Relaxed crystal structures

SrCd4O5 (I4/m), relaxed in r2SCAN:
{"group": "I4/m", "cell": {"a": 7.527, "c": 4.861}, "sites": [["Sr", "2a", 0, 0, 0], ["Cd", "8h", 0.1984, 0.3996, 0], ["O", "2b", 0, 0, 0.5], ["O", "8h", 0.1108, 0.6879, 0]]}

Be4PdO5 (P42/mmc), relaxed in r2SCAN:
{"group": "P4_2/mmc", "cell": {"a": 2.774, "c": 20.472}, "sites": [["Pd", "2c", 0, 0.5, 0], ["Be", "4i", 0, 0.5, 0.3851], ["Be", "4i", 0, 0.5, 0.2051], ["O", "4g", 0, 0, 0.0722], ["O", "4h", 0.5, 0.5, 0.1601], ["O", "2e", 0, 0, 0.25]]}

Mg4HgO5 (R-3m), relaxed in r2SCAN:
{"group": "R-3m", "cell": {"a": 3.049, "c": 39.929}, "sites": [["Hg", "3a", 0, 0, 0], ["Mg", "6c", 0, 0, 0.4093], ["Mg", "6c", 0, 0, 0.1365], ["O", "6c", 0, 0, 0.0495], ["O", "6c", 0, 0, 0.2269], ["O", "3b", 0, 0, 0.5]]}

Mg4HgO5 (P3m1), relaxed in r2SCAN:
{"group": "P3m1", "cell": {"a": 3.049, "c": 39.927}, "sites": [["Hg", "1a", 0, 0, 0], ["O", "1a", 0, 0, 0.0495], ["Mg", "1b", "1/3", "2/3", 0.0762], ["O", "1c", "2/3", "1/3", 0.103], ["Hg", "1c", "2/3", "1/3", 0.1525], ["O", "1c", "2/3", "1/3", 0.202], ["Mg", "1a", 0, 0, 0.2284], ["O", "1b", "1/3", "2/3", 0.2589], ["Mg", "1c", "2/3", "1/3", 0.289], ["O", "1a", 0, 0, 0.3191], ["Mg", "1b", "1/3", "2/3", 0.3496], ["O", "1c", "2/3", "1/3", 0.376], ["Hg", "1c", "2/3", "1/3", 0.4255], ["O", "1c", "2/3", "1/3", 0.4751], ["Mg", "1a", 0, 0, 0.5015], ["O", "1b", "1/3", "2/3", 0.532], ["Mg", "1c", "2/3", "1/3", 0.5621], ["O", "1a", 0, 0, 0.5922], ["Mg", "1b", "1/3", "2/3", 0.6224], ["O", "1c", "2/3", "1/3", 0.6525], ["Mg", "1a", 0, 0, 0.6826], ["O", "1b", "1/3", "2/3", 0.7128], ["Mg", "1c", "2/3", "1/3", 0.7429], ["O", "1a", 0, 0, 0.7731], ["Mg", "1b", "1/3", "2/3", 0.8032], ["O", "1c", "2/3", "1/3", 0.8333], ["Mg", "1a", 0, 0, 0.8635], ["O", "1b", "1/3", "2/3", 0.8936], ["Mg", "1c", "2/3", "1/3", 0.9241], ["O", "1a", 0, 0, 0.9505]]}

HgZn4O5 (C2/c), relaxed in r2SCAN:
{"group": "C2/c", "cell": {"a": 4.62, "b": 4.62, "c": 24.437, "beta": 93.76}, "sites": [["Hg", "4c", 0.25, 0.25, 0], ["O", "8f", 0.4455, 0.078, 0.0687], ["Zn", "8f", 0.7034, 0.3355, 0.1133], ["O", "8f", 0.9683, 0.0864, 0.1589], ["Zn", "8f", 0.7343, 0.8362, 0.2044], ["O", "4e", 0, 0.5863, 0.25]]}

Mg4HgO5 (R-3m), relaxed in r2SCAN:
{"group": "R-3m", "cell": {"a": 3.049, "c": 79.856}, "sites": [["Hg", "6c", 0, 0, 0.3865], ["Mg", "6c", 0, 0, 0.3181], ["Mg", "6c", 0, 0, 0.0912], ["Mg", "6c", 0, 0, 0.4548], ["Mg", "6c", 0, 0, 0.1817], ["O", "3a", 0, 0, 0], ["O", "6c", 0, 0, 0.3618], ["O", "6c", 0, 0, 0.4113], ["O", "6c", 0, 0, 0.2269], ["O", "6c", 0, 0, 0.1365], ["O", "3b", 0, 0, 0.5]]}
